Relaxed point defects in Zr7O8N4 (P1)

Each is one defect in a periodic cell, named by the atoms that it adds and removes. Nearby atoms may have rearranged, and its site needn't be the most stable one. Unless it was free, the lattice is the bulk crystal's, which may come from another functional.

One interstitial Mg atom (MgN16O32Zr28), relaxed in r2SCAN with the lattice free:
77
Lattice="7.2117 -6.1841 -0.0042 -10.4606 -5.0011 -6.1954 28.1317 11.2305 6.3158" pbc="T T T"
O -6.656 -5.523 -5.696
O 0.574 -8.009 -4.515
Zr 2.623 -7.803 -4.292
O 1.772 -5.651 -4.099
O -4.502 -5.45 -4.143
Zr -0.327 -6.259 -3.628
Zr 5.954 -6.216 -3.557
N -1.008 -4.278 -3.263
N 3.957 -6.711 -3.183
N 5.207 -4.263 -3.178
N 2.935 -0.614 -3.233
Zr 9.33 -4.643 -2.763
Zr 3.17 -4.64 -2.741
O 1.688 -2.94 -2.508
O 7.834 -2.874 -2.506
Zr 11.968 -2.839 -1.91
Zr -0.297 -2.935 -1.759
N 5.187 -1.072 -1.7
N -0.98 -0.94 -1.658
Zr 5.92 -3.032 -1.644
N 11.421 -0.834 -1.6
Zr 2.916 -1.393 -1.28
Zr 9.095 -1.28 -1.247
Zr 15.432 -1.211 -1.23
N 9.019 -5.688 -0.963
O 10.066 -3.23 -1.035
N 7.842 0.555 -0.963
O 3.858 -3.296 -0.92
N 14.178 0.562 -0.925
O 9.035 2.979 -0.791
Mg 14.294 -3.753 -0.527
O 12.38 -4.425 -0.311
O 6.072 -4.456 -0.05
O 17.547 1.807 -0.093
O 7.218 -2.021 -0.028
O 13.524 -1.976 -0.012
Zr 6.074 -0.192 -0.029
Zr 0.019 -0.054 -0.029
Zr 12.45 -0.038 0.04
O 11.324 1.782 0.019
O 12.481 4.233 0.027
O 18.724 4.247 0.004
Zr 18.636 0.022 0.064
Zr 10.307 -4.715 0.621
O 9.942 -0.524 0.56
O 16.189 -0.463 0.604
O 22.358 -0.531 0.632
Zr 15.485 1.495 0.704
Zr 21.671 1.439 0.793
Zr 9.348 1.431 0.859
O 7.371 1.951 1.41
O 13.558 1.621 1.497
O 26.023 1.624 1.534
O 19.73 1.678 1.504
Zr 12.204 3.177 1.778
O 16.28 3.173 1.763
Zr 18.368 3.213 1.786
Zr 24.653 3.112 1.86
O 10.153 3.121 1.972
O 18.409 -0.538 2.099
O 22.568 3.111 2.108
O 17.429 5.567 2.092
Zr 15.391 4.914 2.629
Zr 21.67 5.045 2.708
N 21.804 0.696 2.939
N 19.656 4.423 2.905
N 25.811 4.43 2.945
N 20.938 6.998 3.036
Zr 18.902 6.438 3.361
Zr 25.043 6.6 3.504
O 24.556 2.019 3.806
O 23.521 8.384 3.777
N 28.146 4.062 4.585
Zr 21.555 8.224 4.65
Zr 32.029 3.676 5.053
O 25.776 7.964 5.249
N 30.893 5.528 5.362
